Relaxed structures: P63/mmc Mg(10-11) on Imma MgB7(010)

5 cells of Mg(10-11) on 2 of MgB7(010), with [4-51-3] along [10-1]; the film is strained by +3.0% and +0.9% in the plane and −1.7% along its normal. The learned potential PET-MAD placed the film on the substrate, for up to three pairs of terminations. DFT then relaxed up to 6 Å on each side of the interface, with the rest of the substrate held and the rest of the film rigid, and the same atoms of each slab alone.

The interface (B224Mg82), relaxed in r2SCAN+rVV10:
306
Lattice="5.9545 8.0925 0 -5.9545 8.0925 0 0 0 46.08" pbc="T T F"
Mg -1.456 1.989 7.095
Mg -1.456 10.081 7.095
Mg -0.02 5.217 7.566
Mg -0.02 13.309 7.566
B -0.01 7.854 8.009
B -0.011 15.946 8.009
B -2.955 4.261 8.079
B 3 4.261 8.079
B 0.029 3.065 8.321
B 0.029 11.157 8.321
B -2.997 9.076 8.466
B 2.957 9.076 8.466
B 0.026 1.389 8.767
B 0.026 9.481 8.767
B -2.985 10.765 8.77
B 2.969 10.765 8.77
B -1.501 3.698 8.895
B 1.521 3.699 8.865
B -4.497 8.445 8.86
B -1.456 8.439 8.864
B 1.458 8.445 8.86
B 4.498 8.439 8.864
B -1.501 11.79 8.895
B 1.521 11.791 8.865
B -3.904 5.392 9.057
B -2.043 5.39 9.068
B 2.051 5.392 9.057
B 3.911 5.39 9.068
B -0.94 6.773 9.088
B 0.949 6.776 9.081
B -0.94 14.866 9.088
B 0.949 14.869 9.081
B -0.928 1.327 10.364
B 0.932 1.325 10.352
B -0.928 9.419 10.364
B 0.932 9.418 10.352
B -3.904 10.811 10.364
B -2.045 10.811 10.383
B 2.05 10.811 10.364
B 3.91 10.811 10.383
B -1.508 4.406 10.542
B 1.515 4.409 10.527
B -4.483 7.732 10.528
B -1.473 7.734 10.534
B 1.471 7.732 10.528
B 4.482 7.734 10.534
B -1.508 12.498 10.542
B 1.515 12.501 10.527
B -2.976 5.47 10.579
B 2.979 5.47 10.579
B 0.001 6.676 10.593
B 0.001 14.768 10.593
B 0.002 4.97 11.213
B -2.977 7.168 11.217
B 2.977 7.168 11.217
B 0.002 13.062 11.213
B 0.001 0.204 11.429
B 0.001 8.296 11.429
B -2.978 11.934 11.43
B 2.977 11.934 11.43
Mg 0 2.95 12.296
Mg -4.466 6.069 12.296
Mg -1.489 6.069 12.296
Mg 1.489 6.069 12.296
Mg 4.466 6.069 12.296
Mg -2.977 9.189 12.296
Mg 2.977 9.189 12.296
Mg 0 11.042 12.296
B 0 0.198 13.167
B 0 8.29 13.167
B -2.977 11.941 13.167
B 2.977 11.941 13.167
B 0 4.98 13.423
B -2.977 7.159 13.423
B 2.977 7.159 13.423
B 0 13.072 13.423
B -2.977 5.473 14.039
B 2.977 5.473 14.039
B 0 6.666 14.039
B 0 14.758 14.039
B -1.506 4.408 14.085
B 1.506 4.408 14.085
B -4.483 7.731 14.085
B -1.471 7.731 14.085
B 1.471 7.731 14.085
B 4.484 7.731 14.085
B -1.506 12.5 14.085
B 1.506 12.5 14.085
B -0.927 1.322 14.233
B 0.927 1.322 14.233
B -0.927 9.414 14.233
B 0.927 9.414 14.233
B -3.904 10.817 14.233
B -2.05 10.817 14.233
B 2.05 10.817 14.233
B 3.904 10.817 14.233
B -3.904 5.368 15.566
B -2.05 5.368 15.566
B 2.05 5.368 15.566
B 3.904 5.368 15.566
B -0.927 6.771 15.566
B 0.927 6.77 15.566
B -0.927 14.863 15.566
B 0.927 14.863 15.566
B -1.506 3.685 15.714
B 1.506 3.685 15.714
B -4.483 8.454 15.714
B -1.471 8.454 15.714
B 1.471 8.454 15.714
B 4.484 8.454 15.714
B -1.506 11.777 15.714
B 1.506 11.777 15.714
B 0 1.427 15.761
B 0 9.519 15.761
B -2.977 10.712 15.761
B 2.977 10.712 15.761
B 0 3.113 16.376
B -2.977 9.026 16.376
B 2.977 9.026 16.376
B 0 11.205 16.376
B -2.977 4.244 16.633
B 2.977 4.244 16.633
B 0 7.894 16.633
B 0 15.987 16.633
Mg -1.489 2.023 17.504
Mg 1.489 2.023 17.504
Mg 0 5.143 17.504
Mg -2.977 6.996 17.504
Mg 2.977 6.996 17.504
Mg -1.489 10.116 17.504
Mg 1.489 10.116 17.504
Mg 0 13.235 17.504
B -2.977 4.244 18.375
B 2.977 4.244 18.375
B 0 7.894 18.375
B 0 15.987 18.375
B 0 3.113 18.631
B -2.977 9.026 18.631
B 2.977 9.026 18.631
B 0 11.205 18.631
B 0 1.427 19.247
B 0 9.519 19.247
B -2.977 10.712 19.247
B 2.977 10.712 19.247
B -1.506 3.685 19.293
B 1.506 3.685 19.293
B -4.484 8.454 19.293
B -1.471 8.454 19.293
B 1.471 8.454 19.293
B 4.483 8.454 19.293
B -1.506 11.777 19.293
B 1.506 11.777 19.293
B -3.904 5.368 19.441
B -2.05 5.368 19.441
B 2.05 5.368 19.441
B 3.904 5.368 19.441
B -0.927 6.771 19.441
B 0.927 6.77 19.441
B -0.927 14.863 19.441
B 0.927 14.863 19.441
B -0.927 1.322 20.774
B 0.927 1.322 20.774
B -0.927 9.414 20.774
B 0.927 9.414 20.774
B -3.904 10.817 20.774
B -2.05 10.817 20.774
B 2.05 10.817 20.774
B 3.904 10.817 20.774
B -1.506 4.408 20.922
B 1.506 4.408 20.922
B -4.483 7.731 20.922
B -1.471 7.731 20.922
B 1.471 7.731 20.922
B 4.483 7.731 20.922
B -1.506 12.5 20.922
B 1.506 12.5 20.922
B -2.977 5.473 20.969
B 2.977 5.473 20.969
B 0 6.666 20.969
B 0 14.758 20.969
B 0 4.98 21.584
B -2.977 7.159 21.584
B 2.977 7.159 21.584
B 0 13.072 21.584
B 0 0.198 21.841
B 0 8.29 21.841
B -2.977 11.941 21.841
B 2.977 11.941 21.841
Mg 0 2.95 22.712
Mg -4.466 6.069 22.712
Mg -1.489 6.069 22.712
Mg 1.489 6.069 22.712
Mg 4.466 6.069 22.712
Mg -2.977 9.189 22.712
Mg 2.977 9.189 22.712
Mg 0 11.042 22.712
B -0.003 0.219 23.593
B 0.004 8.308 23.591
B -2.976 11.919 23.587
B 2.982 11.923 23.588
B 0.002 4.979 23.837
B -2.976 7.163 23.837
B 2.978 7.157 23.841
B 0.001 13.073 23.833
B -2.975 5.457 24.426
B 2.979 5.453 24.44
B 0.004 6.683 24.436
B -0.003 14.777 24.438
B -1.503 4.395 24.497
B 1.506 4.39 24.499
B -4.484 7.749 24.499
B -1.468 7.747 24.503
B 1.475 7.745 24.499
B 4.481 7.746 24.508
B -1.504 12.484 24.494
B 1.51 12.489 24.488
B -0.931 1.331 24.69
B 0.928 1.33 24.683
B -0.921 9.42 24.684
B 0.937 9.422 24.684
B -3.904 10.805 24.676
B -2.046 10.804 24.673
B 2.056 10.812 24.682
B 3.907 10.813 24.691
B 2.034 5.34 25.947
B 3.92 5.342 25.949
B -3.923 5.355 25.926
B -2.033 5.354 25.935
B 0.935 6.776 25.946
B 0.931 14.873 25.945
B -0.926 6.784 25.951
B -0.932 14.874 25.958
B -1.501 11.764 26.149
B -1.513 3.681 26.173
B 1.504 3.672 26.163
B -4.491 8.477 26.166
B -1.449 8.474 26.176
B 1.469 8.475 26.169
B 4.492 8.473 26.183
B -2.975 10.736 26.239
B 1.512 11.781 26.153
B 0.002 1.405 26.264
B 0.016 9.5 26.261
B 2.98 10.756 26.268
B -0.013 3.055 26.797
B -2.972 9.103 26.817
B 2.969 9.113 26.818
B 0.026 11.156 26.774
B -2.989 4.316 27.057
B 2.979 4.255 27.059
B 0.017 7.848 27.055
B 0.01 15.946 27.06
Mg -3.004 6.976 27.393
Mg 2.927 6.967 27.426
Mg -0.098 5.125 27.691
Mg -0.06 13.211 27.683
Mg -1.435 10.262 28.174
Mg -1.418 1.93 28.32
Mg 1.513 2.208 28.256
Mg 1.575 10.395 28.344
Mg 0.367 7.634 29.427
Mg 0.347 15.61 29.431
Mg 2.941 4.587 29.498
Mg -3.06 5.037 29.532
Mg -2.745 8.412 29.908
Mg 3.353 7.58 30.156
Mg -0.555 3.953 30.913
Mg -0.812 10.345 31.342
Mg -0.79 13.515 31.487
Mg 5.199 9.091 31.727
Mg -1.031 6.941 31.823
Mg -3.951 10.508 31.801
Mg 1.954 11.879 32.015
Mg 1.834 5.63 32.064
Mg -4.174 7.051 32.136
Mg 1.712 8.809 32.161
Mg -2.225 5.514 34.041
Mg 3.73 7.133 34.041
Mg -2.225 8.751 34.041
Mg 3.73 10.37 34.041
Mg -2.225 11.988 34.041
Mg 0.524 3.898 34.471
Mg 0.524 7.135 34.471
Mg -5.431 8.754 34.471
Mg 0.524 10.372 34.471
Mg 0.524 13.609 34.471
Mg 2.409 5.516 36.4
Mg -3.545 7.134 36.4
Mg 2.409 8.753 36.4
Mg -3.545 10.371 36.4
Mg 2.409 11.99 36.4
Mg -0.794 2.281 36.868
Mg -0.794 5.518 36.868
Mg 5.16 7.137 36.868
Mg -0.794 8.755 36.868
Mg -0.794 11.992 36.868
Mg 1.106 3.899 38.823
Mg 1.106 7.135 38.823
Mg -4.849 8.754 38.823
Mg 1.106 10.372 38.823
Mg 1.106 13.609 38.823
Mg -2.141 3.901 39.204
Mg 3.814 5.519 39.204
Mg -2.141 7.138 39.204
Mg 3.814 8.756 39.204
Mg -2.141 10.374 39.204

The strained slab of P63/mmc Mg(10-11) alone (Mg50), relaxed in r2SCAN+rVV10:
50
Lattice="5.9545 8.0925 0 -5.9545 8.0925 0 0 0 23.04" pbc="T T F"
Mg 0.463 2.312 6.573
Mg 0.463 5.549 6.573
Mg 0.463 8.786 6.573
Mg 0.463 12.023 6.573
Mg 0.463 15.26 6.573
Mg -2.783 5.548 6.952
Mg 3.171 7.166 6.952
Mg -2.783 8.785 6.952
Mg 3.171 10.403 6.952
Mg -2.783 12.022 6.952
Mg -0.884 3.93 8.909
Mg -0.884 7.167 8.909
Mg 5.071 8.786 8.909
Mg -0.884 10.404 8.909
Mg -0.884 13.641 8.909
Mg 1.867 5.549 9.375
Mg -4.087 7.168 9.375
Mg 1.867 8.786 9.375
Mg -4.087 10.405 9.375
Mg 1.867 12.023 9.375
Mg -2.201 5.548 11.305
Mg 3.754 7.167 11.305
Mg -2.201 8.785 11.305
Mg 3.754 10.404 11.305
Mg -2.201 12.022 11.305
Mg 0.548 3.932 11.734
Mg 0.548 7.169 11.734
Mg -5.407 8.788 11.734
Mg 0.548 10.406 11.734
Mg 0.548 13.643 11.734
Mg 2.433 5.55 13.664
Mg -3.522 7.168 13.664
Mg 2.433 8.787 13.664
Mg -3.522 10.405 13.664
Mg 2.433 12.024 13.664
Mg -0.771 2.315 14.131
Mg -0.771 5.552 14.131
Mg 5.184 7.171 14.131
Mg -0.771 8.789 14.131
Mg -0.771 12.026 14.131
Mg 1.129 3.933 16.086
Mg 1.129 7.169 16.086
Mg -4.825 8.788 16.086
Mg 1.129 10.406 16.086
Mg 1.129 13.643 16.086
Mg -2.117 3.935 16.467
Mg 3.837 5.553 16.467
Mg -2.117 7.171 16.467
Mg 3.838 8.79 16.467
Mg -2.117 10.409 16.467
